Relaxed point defects in BeZnSi2P4 (I-4)

Each is one defect in a periodic cell, named by the atoms that it adds and removes. Nearby atoms may have rearranged, and its site needn't be the most stable one. Unless it was free, the lattice is the bulk crystal's, which may come from another functional.

One interstitial Ni atom (Be6NiP24Si12Zn6, charge +2, atomic moments summing to 1.5 μB), loosely relaxed in r2SCAN:
49
Lattice="2.6212 -7.8637 -5.1781 2.6212 7.8637 -5.1781 7.8637 -2.6212 5.1781" pbc="T T T"
Zn 5.279 -2.637 -7.783
Si 7.852 0.002 -7.762
P 6.613 -3.951 -6.402
P 3.871 -1.258 -6.417
P 9.092 -1.317 -6.42
P 6.624 1.317 -6.415
P 3.867 3.956 -6.414
Si 5.241 -5.253 -5.172
Be 2.621 -2.621 -5.177
Be 7.809 -2.591 -5.202
Si 5.281 0.03 -5.151
Si 10.421 -0.013 -5.157
Be 2.69 2.585 -5.218
P 9.204 -3.846 -3.96
P 11.796 -1.348 -3.953
P 6.542 -6.637 -3.932
P 3.946 -3.871 -3.941
P 6.543 -1.375 -3.916
P 3.947 1.373 -3.922
P 9.17 1.398 -3.933
P 6.532 3.879 -3.937
P 3.932 6.63 -3.937
Ni 10.474 -5.291 -2.639
Zn 2.623 -5.232 -2.59
Zn 7.822 -5.216 -2.617
Si 5.231 -2.617 -2.584
Si 10.49 -2.556 -2.603
Zn 2.633 -0.013 -2.595
Zn 7.866 0.014 -2.591
Si 5.249 2.633 -2.593
P 9.257 3.937 -1.251
P 9.251 -6.615 -1.217
P 6.484 -3.924 -1.233
P 3.997 -1.317 -1.228
P 9.232 -1.304 -1.229
P 1.257 1.299 -1.224
P 6.469 1.315 -1.235
Si 7.874 2.624 -0.069
Be 10.483 -10.481 -0.001
Be 5.236 -5.225 0.006
Si 2.618 -2.614 0.001
Si 7.866 -2.624 -0.007
Be 5.241 -0.005 0.002
P 9.17 -3.99 1.228
P 6.561 -1.255 1.225
P 9.169 1.223 1.206
Si 7.878 -5.238 2.575
Zn 5.24 -2.621 2.577
Si 7.879 -0.066 2.58

One interstitial Ni atom (Be6NiP24Si12Zn6, charge +4, atomic moments summing to 1.4 μB), loosely relaxed in r2SCAN:
49
Lattice="2.6212 -7.8637 -5.1781 2.6212 7.8637 -5.1781 7.8637 -2.6212 5.1781" pbc="T T T"
Zn 5.295 -2.549 -7.731
P 6.625 -3.926 -6.385
P 3.836 -1.29 -6.379
P 9.091 -1.242 -6.383
P 6.633 1.34 -6.393
P 3.854 3.962 -6.376
Be 7.855 -2.566 -5.178
Si 5.247 0.032 -5.2
Be 2.628 -7.816 -5.143
Si 5.248 -5.208 -5.145
Be 2.631 -2.591 -5.127
Be 2.622 2.68 -5.144
P 6.56 -6.569 -3.897
P 3.945 -3.847 -3.895
P 9.137 -3.801 -3.898
P 6.524 -1.346 -3.917
P 11.807 -1.311 -3.913
P 3.92 1.363 -3.929
P 9.186 1.411 -3.903
P 6.557 3.902 -3.941
P 3.942 6.645 -3.93
Zn 7.86 0.03 -2.662
Si 5.194 2.679 -2.657
Si 5.24 -7.824 -2.587
Zn 2.627 -5.199 -2.556
Zn 7.875 -5.206 -2.551
Si 5.243 -2.6 -2.572
Si 10.542 -2.613 -2.642
Si 10.483 2.648 -2.561
Zn 2.634 0.041 -2.532
Zn 7.78 5.222 -2.504
P 9.225 -6.496 -1.155
P 6.476 -3.906 -1.201
P 4.029 -1.292 -1.197
P 9.287 -1.347 -1.189
P 1.259 1.342 -1.171
P 6.474 1.415 -1.2
P 9.269 3.985 -1.204
Ni 7.786 -0.069 -0.122
Si 7.86 -7.83 0.026
Be 5.238 -5.225 0.014
Si 7.872 -2.676 0.048
Si 2.615 -2.583 0.003
Be 5.217 0.027 0.044
Si 7.84 2.756 0.023
P 9.199 -3.974 1.325
P 9.088 1.276 1.288
P 6.571 -1.242 1.353
Si 7.851 0.041 2.732

One interstitial Ni atom (Be6NiP24Si12Zn6, charge +3, atomic moments summing to 0.8 μB), loosely relaxed in r2SCAN:
49
Lattice="2.6212 -7.8637 -5.1781 2.6212 7.8637 -5.1781 7.8637 -2.6212 5.1781" pbc="T T T"
Zn 5.284 -2.638 -7.782
Si 7.848 -0.001 -7.772
P 6.615 -3.957 -6.394
P 3.857 -1.266 -6.419
P 9.078 -1.33 -6.411
P 6.627 1.314 -6.404
P 3.861 3.963 -6.416
Si 5.238 -5.251 -5.17
Be 2.622 -2.618 -5.176
Be 7.8 -2.606 -5.2
Si 5.278 0.02 -5.162
Si 10.413 -0.023 -5.166
Be 2.702 2.581 -5.233
P 6.547 -6.633 -3.922
P 3.939 -3.867 -3.932
P 9.23 -3.869 -3.941
P 6.548 -1.368 -3.912
P 11.806 -1.331 -3.949
P 3.94 1.368 -3.924
P 9.163 1.393 -3.935
P 6.535 3.885 -3.934
P 3.922 6.627 -3.935
Ni 10.446 -5.369 -2.597
Zn 2.632 -5.23 -2.585
Zn 7.807 -5.2 -2.615
Si 5.234 -2.611 -2.594
Si 10.5 -2.548 -2.616
Zn 2.636 -0.007 -2.592
Zn 7.869 0.015 -2.591
Si 5.246 2.632 -2.609
P 9.267 3.941 -1.257
P 9.259 -6.614 -1.185
P 6.475 -3.916 -1.218
P 4.002 -1.311 -1.219
P 9.239 -1.296 -1.229
P 1.247 1.304 -1.216
P 6.461 1.317 -1.236
Si 7.881 2.624 -0.094
Be 5.234 -5.225 0.004
Si 2.619 -2.61 -0.005
Si 7.873 -2.617 -0.014
Be 5.242 -0.001 0.001
P 9.179 -3.976 1.23
P 6.557 -1.257 1.229
P 9.181 1.244 1.197
Si 7.881 -5.235 2.551
Zn 5.237 -2.616 2.575
Si 7.889 -0.058 2.556
Be 7.859 -2.616 5.172

One interstitial Ni atom (Be12NiP48Si24Zn12), loosely relaxed in r2SCAN:
97
Lattice="-7.8637 -7.8637 -5.1781 7.8637 -7.8637 -5.1781 5.2425 -5.2425 10.3562" pbc="T T T"
Zn 0.004 -13.106 -7.773
P 1.376 -14.437 -6.429
P -1.38 -11.793 -6.423
P 3.865 -11.787 -6.42
Si 0.016 -15.741 -5.182
Be 2.623 -13.114 -5.189
Si -0.003 -10.497 -5.187
Si 5.255 -10.502 -5.188
P 6.601 -11.935 -4.005
P 3.93 -9.071 -3.956
P -1.294 -14.362 -3.945
P 3.942 -14.348 -3.944
P 1.301 -11.872 -3.946
P -6.542 -9.114 -3.946
P -1.296 -9.117 -3.944
P -3.945 -6.625 -3.944
P 1.287 -6.616 -3.939
P 6.549 -6.615 -3.947
Ni 5.224 -10.629 -2.816
Zn 2.626 -15.723 -2.595
Si -0.003 -13.113 -2.597
Si 5.252 -13.11 -2.607
Zn -2.622 -10.487 -2.593
Zn 2.601 -10.498 -2.589
Zn 7.876 -10.5 -2.609
Si -5.244 -7.87 -2.598
Si 0 -7.876 -2.598
Si 5.238 -7.841 -2.601
Zn -2.626 -5.244 -2.593
Zn 2.628 -5.247 -2.603
P 3.997 -17.055 -1.252
P 6.478 -9.15 -1.258
P -1.242 -6.573 -1.254
P 1.257 -3.921 -1.258
P 1.233 -14.416 -1.248
P 6.487 -14.407 -1.242
P 3.982 -11.851 -1.224
P -1.245 -11.813 -1.248
P -3.999 -9.164 -1.247
P 1.248 -9.169 -1.243
P 3.993 -6.56 -1.24
Be 5.24 -15.73 -0.005
Si 2.59 -13.121 0.003
Si 7.864 -13.116 -0.01
Be -0.004 -10.487 -0.004
Be 5.239 -10.499 -0.02
Si -2.625 -7.863 -0.007
Si 2.635 -7.879 -0.009
Be 0.07 -5.297 -0.045
Be 5.244 -5.247 0.001
Si 2.623 -2.628 -0.011
P 1.328 -16.98 1.23
P 6.57 -16.975 1.235
P 3.907 -14.491 1.235
P 9.163 -14.485 1.237
P -3.916 -11.734 1.233
P 1.311 -11.732 1.243
P 6.567 -11.735 1.227
P 3.928 -9.256 1.229
P -1.325 -9.238 1.234
P 9.17 -9.249 1.242
P 1.344 -6.513 1.241
P 3.918 -4 1.237
Si 2.617 -15.737 2.586
Si 7.868 -15.735 2.583
Zn -0.008 -13.114 2.589
Zn 5.234 -13.107 2.573
Zn 10.489 -13.11 2.583
Si -2.619 -10.488 2.58
Si 2.621 -10.492 2.581
Si 7.861 -10.493 2.581
Zn -0.004 -7.866 2.589
Zn 5.242 -7.871 2.581
Si 2.625 -5.247 2.585
P 1.376 -14.434 3.933
P 6.604 -14.441 3.919
P -1.38 -11.787 3.933
P 3.864 -11.787 3.932
P 9.103 -11.796 3.931
P 1.378 -9.191 3.93
P 6.616 -9.196 3.931
P 3.868 -6.545 3.933
P 1.374 -3.949 3.932
Be 2.622 -13.111 5.172
Be 7.817 -13.099 5.153
Si 0.001 -10.491 5.168
Si 5.233 -10.486 5.171
Si 10.486 -10.493 5.163
Be 2.62 -7.865 5.173
Be 7.859 -7.874 5.173
Si 5.246 -5.249 5.171
Be 2.624 -2.626 5.171
P 3.94 -9.108 6.418
P 6.539 -6.627 6.415
Si 5.238 -7.864 7.766
P 3.996 -6.564 9.114
Be 5.243 -5.245 10.349

One interstitial Ni atom (Be12NiP48Si24Zn12, charge +1, atomic moments summing to 0.8 μB), loosely relaxed in r2SCAN:
97
Lattice="-7.8637 -7.8637 -5.1781 7.8637 -7.8637 -5.1781 5.2425 -5.2425 10.3562" pbc="T T T"
Zn -0.007 -13.117 -7.756
P 1.382 -14.428 -6.407
P -1.382 -11.791 -6.419
P 3.779 -11.715 -6.385
Si -0.002 -15.722 -5.17
Be 2.6 -13.101 -5.159
Si 0.001 -10.503 -5.188
Si 5.224 -10.449 -5.178
Be 7.859 -7.86 -5.166
P -1.303 -9.118 -3.958
P 1.307 -6.612 -3.955
P 3.979 -14.358 -3.899
P -1.302 -14.348 -3.936
P 1.288 -11.863 -3.918
P -6.529 -9.094 -3.94
P 3.931 -9.095 -3.919
P -3.95 -6.632 -3.937
P 6.533 -6.621 -3.932
P 6.534 -11.833 -3.849
Si 0.016 -7.88 -2.651
Zn -2.63 -5.227 -2.67
Zn 2.587 -15.749 -2.558
Si -0.012 -13.109 -2.58
Zn -2.618 -10.487 -2.587
Zn 2.614 -10.486 -2.579
Si -5.24 -7.864 -2.573
Si 5.235 -7.855 -2.577
Zn 2.614 -5.238 -2.58
Si 5.246 -13.107 -2.505
Zn 7.916 -10.421 -2.544
P 3.993 -17.059 -1.235
P 1.236 -14.4 -1.229
P 6.494 -14.422 -1.203
P -1.253 -11.812 -1.233
P 3.978 -11.801 -1.207
P -3.999 -9.172 -1.234
P 6.478 -9.152 -1.226
P 1.224 -9.148 -1.237
P -1.201 -6.637 -1.195
P 3.986 -6.56 -1.232
P 1.231 -3.92 -1.228
Ni -2.552 -5.136 -0.191
Be 5.225 -15.737 0.008
Si 2.609 -13.111 0.021
Si 7.863 -13.1 0.009
Be -0.006 -10.494 0.001
Be 5.238 -10.479 0.016
Be 10.483 -10.488 0.01
Si -2.608 -7.923 0.022
Si 2.608 -7.855 0.004
Be 0.008 -5.244 0.014
Be 5.238 -5.241 0.003
Si 2.62 -2.626 0.005
P 1.314 -16.976 1.244
P 6.546 -16.992 1.229
P 3.911 -14.492 1.248
P 9.173 -14.477 1.229
P -3.925 -11.735 1.246
P 1.312 -11.731 1.248
P 6.567 -11.726 1.249
P 3.907 -9.234 1.241
P 9.16 -9.239 1.24
P 3.919 -3.996 1.245
P -1.313 -9.271 1.272
P 1.315 -6.483 1.259
Si 7.832 -15.709 2.519
Si 2.613 -15.735 2.591
Zn -0.009 -13.111 2.592
Zn 5.237 -13.106 2.581
Zn 10.482 -13.103 2.597
Si -2.628 -10.505 2.604
Si 2.616 -10.485 2.584
Si 7.864 -10.482 2.593
Zn -0.005 -7.865 2.602
Zn 5.238 -7.859 2.585
Si 2.622 -5.239 2.594
P 1.368 -14.437 3.936
P 6.621 -14.442 3.93
P 3.862 -11.783 3.932
P 9.106 -11.784 3.937
P 1.374 -9.192 3.94
P 6.611 -9.185 3.933
P 3.865 -6.54 3.938
P 1.378 -3.947 3.946
P -1.379 -11.797 3.951
Be 2.62 -13.113 5.163
Be 7.867 -13.11 5.165
Si -0.003 -10.49 5.173
Si 5.241 -10.489 5.164
Si 10.475 -10.489 5.184
Be 2.62 -7.862 5.166
Be 7.857 -7.869 5.181
Si 5.236 -5.248 5.184
P 3.956 -9.097 6.414
P 6.537 -6.623 6.422
Si 5.242 -7.859 7.778
P 3.996 -6.561 9.124
